Relaxed point defects in PdHg (P4/mmm)

Each is one defect in a periodic cell, named by the atoms that it adds and removes. Nearby atoms may have rearranged, and its site needn't be the most stable one. Unless it was free, the lattice is the bulk crystal's, which may come from another functional.

One Pd vacancy (Hg24Pd23), relaxed in LDA:
47
Lattice="5.9633 0 7.3952 5.9633 2.9816 -7.3952 -2.9816 8.9449 -3.6976" pbc="T T T"
Pd 2.975 8.966 -7.431
Hg 4.503 4.442 -5.624
Hg 1.493 7.455 -5.557
Hg 4.464 7.461 -5.559
Hg 4.468 10.435 -5.562
Hg 7.478 10.468 -5.482
Pd 3 2.983 -3.722
Pd 5.96 2.983 -3.726
Pd 5.961 5.945 -3.732
Pd 8.945 5.942 -3.693
Pd 0.007 5.967 -3.693
Pd 2.991 5.965 -3.706
Pd 0.053 8.947 -3.695
Pd 2.997 8.945 -3.697
Pd 5.963 8.946 -3.702
Pd 8.942 8.896 -3.692
Hg 4.473 1.499 -1.862
Hg 1.51 4.477 -1.85
Hg 4.47 4.477 -1.852
Hg 7.446 4.473 -1.862
Hg -1.516 7.489 -1.914
Hg 7.475 10.462 -1.914
Hg 1.47 1.465 -1.783
Hg 10.461 4.438 -1.783
Hg -1.491 4.472 -1.849
Hg 4.474 7.449 -1.846
Hg 7.435 7.449 -1.848
Hg 1.499 7.453 -1.836
Hg 4.472 10.428 -1.836
Pd 0.003 3.031 -0.006
Pd 2.982 2.981 0.005
Pd 5.948 2.981 -0.001
Pd 8.892 2.98 -0.003
Pd 0 5.984 -0.005
Pd 2.984 5.982 0.035
Pd 5.954 5.962 0.009
Pd 8.938 5.96 -0.005
Pd 2.985 8.943 0.028
Pd 5.945 8.943 0.024
Hg 1.467 1.459 1.784
Hg 1.491 4.472 1.849
Hg 4.477 1.492 1.864
Hg 4.481 4.466 1.861
Hg 7.452 4.471 1.86
Hg 4.442 7.484 1.927
Pd 2.982 0 3.698
Pd 5.97 2.961 3.733

One Hg vacancy (Hg23Pd24), relaxed in LDA:
47
Lattice="5.9633 0 7.3952 5.9633 2.9816 -7.3952 -2.9816 8.9449 -3.6976" pbc="T T T"
Pd 3.005 8.963 -7.402
Hg 1.503 7.457 -5.557
Hg 4.644 4.476 -5.547
Hg 7.452 7.3 -5.543
Hg 4.49 7.452 -5.541
Hg 4.476 10.434 -5.52
Hg 7.449 10.4 -5.542
Pd 2.998 2.99 -3.724
Pd 5.976 2.985 -3.672
Pd 8.941 2.975 -3.667
Pd -0.012 5.979 -3.707
Pd 3.001 5.956 -3.715
Pd 5.973 5.962 -3.664
Pd 8.94 5.964 -3.665
Pd -0.01 8.946 -3.731
Pd 5.975 8.929 -3.688
Pd 2.963 8.952 -3.68
Hg 4.472 1.492 -1.854
Hg -1.486 4.508 -1.853
Hg 1.487 4.475 -1.875
Hg 1.473 7.456 -1.854
Hg -1.489 7.608 -1.853
Hg 7.472 10.445 -1.852
Hg 1.487 1.498 -1.848
Hg 4.473 4.471 -1.843
Hg 7.458 4.465 -1.849
Hg 4.461 7.451 -1.838
Hg 7.464 7.454 -1.829
Pd 0.004 2.989 -0.031
Pd 2.969 2.978 -0.026
Pd 5.947 2.974 0.027
Pd 8.962 2.99 0.023
Pd 2.958 5.945 0.006
Pd 0 5.963 0
Pd 5.966 5.955 0.009
Pd 8.971 5.954 0.017
Pd 2.956 8.954 -0.017
Pd 5.96 8.953 -0.009
Hg 4.301 1.487 1.85
Hg 7.43 1.489 1.846
Hg 4.462 7.455 1.829
Hg 4.455 4.463 1.852
Hg 7.478 4.474 1.852
Pd 5.946 2.974 3.674
Pd 2.982 5.963 3.698
Pd 2.986 8.945 3.665
Hg 4.472 1.491 5.546
